Relaxed point defects in TlGaTe2 (I4/mcm)

Each is one defect in a periodic cell, named by the atoms that it adds and removes. Nearby atoms may have rearranged, and its site needn't be the most stable one. Unless it was free, the lattice is the bulk crystal's, which may come from another functional.

Tl in place of one Te atom (Ga12Te23Tl13, charge -3), relaxed in r2SCAN+rVV10:
48
Lattice="4.2326 4.2326 10.2548 -4.2326 -4.2326 10.2548 8.4652 -8.4652 0" pbc="T T T"
Tl 8.375 -8.303 1.734
Tl 4.315 -4.28 1.723
Te 5.593 -7.018 3.467
Te 2.817 -1.495 3.463
Ga 8.418 -4.277 5.053
Tl -0.037 -0.084 5.106
Tl 4.195 -4.138 5.328
Te 5.689 -9.956 6.82
Te 2.63 -7.065 6.765
Te 1.358 -2.745 6.848
Te 5.685 -1.436 6.848
Te 2.754 1.406 6.848
Te 7.089 -5.734 6.883
Ga -0.07 -4.223 8.53
Ga 8.501 -4.215 8.531
Ga 4.225 -0.024 8.545
Tl 4.272 -4.484 8.591
Tl -0.003 -0.096 8.572
Ga 4.367 -8.248 8.73
Te 7.065 -2.764 10.245
Te 5.611 1.47 10.235
Te 2.761 -9.961 10.257
Tl 6.175 -6.624 10.251
Te 1.387 -5.646 10.253
Te 9.977 -5.632 10.251
Te -1.517 -2.777 10.251
Te 2.894 -1.527 10.267
Ga 4.361 -8.24 11.768
Tl -0.018 -0.08 11.926
Tl 4.256 -4.538 11.954
Ga -0.081 -4.232 11.977
Ga 8.485 -4.225 11.965
Ga 4.242 -0.009 11.953
Te 7.09 -5.728 13.647
Te 1.353 -2.739 13.634
Te 2.759 1.404 13.65
Te 5.678 -9.943 13.68
Te 2.629 -7.072 13.745
Te 5.688 -1.43 13.655
Tl 4.188 -4.112 15.181
Ga 0.01 -4.235 15.386
Tl -0.034 -0.1 15.385
Ga 4.23 -0.013 15.372
Ga 8.429 -4.268 15.46
Te 5.598 -7.013 17.008
Te 2.819 -1.5 17.066
Tl 8.372 -8.302 18.757
Tl 4.32 -4.284 18.776

Tl in place of one Te atom (Ga12Te23Tl13, charge +2, atomic moments summing to 0.6 μB), loosely relaxed in r2SCAN+rVV10:
48
Lattice="4.2326 4.2326 10.2548 -4.2326 -4.2326 10.2548 8.4652 -8.4652 0" pbc="T T T"
Tl 4.294 -4.177 1.689
Tl 0.047 0.012 1.762
Te 5.691 -6.96 3.447
Te 2.903 -1.457 3.454
Ga 4.328 -8.461 5.084
Ga 0.008 -4.239 5.129
Tl 4.325 -4.215 5.109
Tl 0.086 0.026 5.1
Te 2.756 -7.137 6.824
Te 1.395 -2.755 6.831
Te 2.767 1.444 6.85
Te 5.677 -9.927 6.867
Te 7.134 -5.636 6.904
Te 5.742 -1.371 6.864
Ga 3.325 -9.506 7.887
Tl 4.212 -3.767 8.438
Ga 0.025 -4.219 8.559
Ga 8.513 -4.211 8.645
Tl 0.075 -0.001 8.593
Ga 4.26 0.063 8.561
Tl 4.762 -6.811 9.477
Te 9.964 -5.656 10.308
Te 1.526 -5.647 10.256
Te -1.421 -2.803 10.286
Te 7.047 -2.765 10.3
Te 2.845 -1.396 10.288
Te 5.666 1.501 10.272
Te 2.786 -9.996 10.372
Ga 4.38 -8.462 11.956
Ga 0.054 -4.209 11.992
Ga 8.511 -4.195 12.007
Tl 4.3 -4.041 12.013
Tl 0.058 0.023 12.016
Ga 4.279 0.059 12
Te 5.784 -9.94 13.702
Te 2.849 -7.018 13.667
Te 7.088 -5.682 13.664
Te 1.44 -2.745 13.692
Te 5.746 -1.394 13.678
Te 2.788 1.451 13.693
Ga 4.242 -8.535 15.295
Tl 4.273 -4.206 15.344
Ga 0.025 -4.194 15.398
Tl 0.073 0.026 15.46
Te 5.612 -6.977 17.127
Te 2.866 -1.459 17.114
Tl 0.044 -0.173 18.84
Tl 4.123 -4.167 18.868

Tl in place of one Te atom (Ga12Te23Tl13, charge -2, atomic moments summing to 0.4 μB), relaxed in r2SCAN+rVV10:
48
Lattice="4.2326 4.2326 10.2548 -4.2326 -4.2326 10.2548 8.4652 -8.4652 0" pbc="T T T"
Tl 8.397 -8.287 1.719
Tl 4.296 -4.298 1.7
Te 2.803 -1.489 3.441
Te 5.605 -7.013 3.452
Tl -0.054 -0.054 5.078
Ga 4.211 -0.027 5.138
Ga 4.215 -8.476 5.208
Tl 4.228 -4.197 5.209
Te 5.708 -9.931 6.826
Te 2.636 -7.037 6.76
Te 1.37 -2.795 6.828
Te 2.755 1.407 6.847
Te 7.084 -5.721 6.863
Te 5.665 -1.446 6.854
Tl 4.205 -4.403 8.544
Ga -0.043 -4.252 8.535
Ga 8.493 -4.224 8.528
Tl 0.048 -0.094 8.534
Ga 4.224 -0.015 8.551
Ga 4.339 -8.239 8.712
Tl 6.186 -6.598 10.24
Te -1.478 -2.802 10.249
Te 5.612 1.467 10.238
Te 2.763 -9.957 10.256
Te 1.399 -5.69 10.253
Te 9.968 -5.635 10.253
Te 7.027 -2.81 10.251
Te 2.857 -1.522 10.261
Ga 4.346 -8.238 11.782
Ga 4.236 -0.004 11.948
Tl 4.2 -4.448 11.991
Ga -0.056 -4.262 11.969
Ga 8.482 -4.235 11.976
Tl 0.035 -0.082 11.962
Te 5.666 -1.444 13.647
Te 5.7 -9.925 13.68
Te 2.644 -7.043 13.741
Te 7.083 -5.713 13.674
Te 1.37 -2.799 13.655
Te 2.756 1.406 13.651
Ga 4.2 -8.492 15.304
Tl 4.225 -4.175 15.305
Tl -0.048 -0.07 15.418
Ga 4.206 -0.03 15.362
Te 5.601 -7.011 17.026
Te 2.808 -1.484 17.081
Tl 8.389 -8.279 18.771
Tl 4.304 -4.303 18.81
